Relaxed structures: I-4 ZnAl2Se4(001) on Fd-3m Ge(100)

2 cells of ZnAl2Se4(001) on 4 of Ge(100), with [110] along [011]; the film is strained by +2.1% and +2.1% in the plane and −2.2% along its normal. The learned potential PET-MAD placed the film on the substrate, for up to three pairs of terminations. DFT then relaxed up to 6 Å on each side of the interface, with the rest of the substrate held and the rest of the film rigid, and the same atoms of each slab alone.

The interface (16 Al, 64 Ge, 8 H, 32 Se and 8 Zn atoms), relaxed in r2SCAN+rVV10:
128
Lattice="8.0016 0 0 0 8.0016 0 0 0 57.6" pbc="T T F"
H 1.194 2.016 7.036
H 2.812 2.007 7.041
H 5.195 2.016 7.036
H 6.813 2.007 7.041
H 1.194 6.016 7.036
H 2.812 6.008 7.041
H 5.195 6.016 7.036
H 6.813 6.008 7.041
Ge 0.005 2.009 7.981
Ge 4.006 2.009 7.981
Ge 0.005 6.01 7.981
Ge 4.006 6.01 7.981
Ge 0.003 0.008 9.358
Ge 4.004 0.008 9.358
Ge 0.003 4.009 9.358
Ge 4.004 4.009 9.358
Ge 2.004 0.005 10.767
Ge 6.004 0.005 10.767
Ge 2.004 4.005 10.767
Ge 6.004 4.005 10.767
Ge 2.001 2.005 12.188
Ge 6.002 2.005 12.188
Ge 2.001 6.005 12.188
Ge 6.002 6.005 12.188
Ge 0 2 13.605
Ge 4.001 2 13.605
Ge 0 6.001 13.605
Ge 4.001 6.001 13.605
Ge 0 0 15.019
Ge 4.001 0 15.019
Ge 0 4.001 15.019
Ge 4.001 4.001 15.019
Ge 2 0 16.434
Ge 6.001 0 16.434
Ge 2 4.001 16.434
Ge 6.001 4.001 16.434
Ge 2 2 17.848
Ge 6.001 2 17.848
Ge 2 6.001 17.848
Ge 6.001 6.001 17.848
Ge 0 2 19.263
Ge 4.001 2 19.263
Ge 0 6.001 19.263
Ge 4.001 6.001 19.263
Ge 0 0 20.677
Ge 4.001 0 20.677
Ge 0 4.001 20.677
Ge 4.001 4.001 20.677
Ge 2 0 22.092
Ge 6.001 0 22.092
Ge 2 4.001 22.092
Ge 6.001 4.001 22.092
Ge 2 2 23.506
Ge 6.001 2 23.506
Ge 2 6.001 23.506
Ge 6.001 6.001 23.506
Ge 3.991 2.003 24.899
Ge 3.992 6.034 24.893
Ge 0.015 2.014 24.954
Ge 0.03 6.016 24.986
Ge 3.975 0.016 26.317
Ge 4.023 4.029 26.251
Ge 0.085 0.036 26.441
Ge 0.099 4.006 26.444
Ge 5.965 0.117 27.711
Ge 5.964 3.816 27.707
Ge 2.172 3.989 27.848
Ge 2.102 0.133 27.937
Ge 6.279 5.963 28.739
Ge 3.168 2.114 29.208
Ge 1.912 6.034 29.169
Ge 5.698 1.955 29.379
Al 7.9 5.886 30.583
Se 3.456 3.756 31.326
Se 3.671 7.774 31.317
Se 7.676 3.728 31.545
Se 7.668 7.974 31.643
Zn 5.492 3.72 32.78
Al 5.546 7.771 32.805
Al 1.659 3.767 32.904
Zn 1.821 7.81 32.898
Se 5.541 1.723 34.249
Se 5.658 5.778 34.189
Se 1.737 1.836 34.332
Se 1.601 5.748 34.279
Al 7.623 1.772 35.474
Al 3.652 5.77 35.496
Se 3.679 3.728 36.753
Se 7.601 3.813 36.756
Se 7.68 7.729 36.753
Se 3.6 7.814 36.756
Zn 1.641 3.767 38.157
Al 5.639 3.768 38.157
Al 1.638 7.769 38.157
Zn 5.642 7.768 38.157
Se 1.597 1.728 39.56
Se 5.683 1.807 39.56
Se 5.598 5.729 39.56
Se 1.683 5.808 39.56
Al 3.64 1.771 40.809
Al 7.641 5.772 40.809
Se 7.68 3.728 42.058
Se 3.6 3.813 42.061
Se 3.679 7.729 42.058
Se 7.601 7.814 42.061
Al 1.638 3.768 43.462
Zn 5.642 3.767 43.462
Zn 1.641 7.768 43.462
Al 5.639 7.769 43.462
Se 5.598 1.728 44.865
Se 1.683 1.807 44.865
Se 1.597 5.729 44.865
Se 5.683 5.808 44.865
Al 3.64 5.771 46.011
Al 7.64 1.772 46.144
Se 7.613 3.885 47.276
Se 7.664 7.659 47.273
Se 3.728 3.84 47.507
Se 3.546 7.701 47.506
Al 3.641 1.767 48.82
Zn 1.397 4.008 48.936
Al 5.825 3.971 48.889
Zn 5.886 7.53 48.944
Al 1.448 7.569 48.885
Se 1.659 1.72 50.02
Se 5.618 1.818 50.027
Se 5.703 5.705 50.392
Se 1.564 5.833 50.389

The strained slab of I-4 ZnAl2Se4(001) alone (16 Al, 32 Se and 8 Zn atoms), relaxed in r2SCAN+rVV10:
56
Lattice="8.0016 0 0 0 8.0016 0 0 0 33.6" pbc="T T F"
Se 3.736 3.852 7.226
Se 3.869 7.944 7.227
Se 7.861 3.91 7.564
Se 7.745 7.889 7.563
Al 5.592 0.085 8.722
Zn 2.041 0.157 8.65
Zn 5.563 3.642 8.65
Al 2.013 3.712 8.722
Al 7.804 5.9 8.752
Se 1.835 5.788 10.142
Se 5.77 6.008 10.141
Se 1.921 1.919 10.34
Se 5.684 1.878 10.339
Al 7.803 1.899 11.449
Al 3.803 5.9 11.56
Se 3.844 3.856 12.743
Se 7.765 3.941 12.747
Se 3.764 7.942 12.747
Se 7.845 7.857 12.743
Zn 1.805 3.895 14.148
Al 5.803 3.897 14.147
Al 1.803 7.897 14.147
Zn 5.806 7.896 14.148
Se 1.762 1.857 15.55
Se 5.848 1.935 15.55
Se 1.847 5.936 15.55
Se 5.762 5.857 15.55
Al 3.805 1.899 16.8
Al 7.806 5.9 16.8
Se 7.845 3.856 18.048
Se 3.844 7.857 18.048
Se 3.764 3.941 18.052
Se 7.765 7.942 18.052
Al 1.803 3.897 19.452
Zn 5.806 3.895 19.453
Zn 1.805 7.896 19.453
Al 5.803 7.897 19.452
Se 1.847 1.935 20.855
Se 5.762 1.857 20.855
Se 1.762 5.857 20.855
Se 5.848 5.936 20.855
Al 3.804 5.9 22.002
Al 7.804 1.9 22.134
Se 7.777 4.013 23.266
Se 7.828 7.787 23.264
Se 3.893 3.968 23.497
Se 3.71 7.829 23.496
Al 3.805 1.895 24.81
Zn 1.561 4.136 24.927
Al 5.99 4.099 24.879
Al 1.613 7.697 24.875
Zn 6.051 7.658 24.935
Se 1.823 1.848 26.01
Se 5.782 1.947 26.017
Se 5.867 5.833 26.383
Se 1.728 5.961 26.379
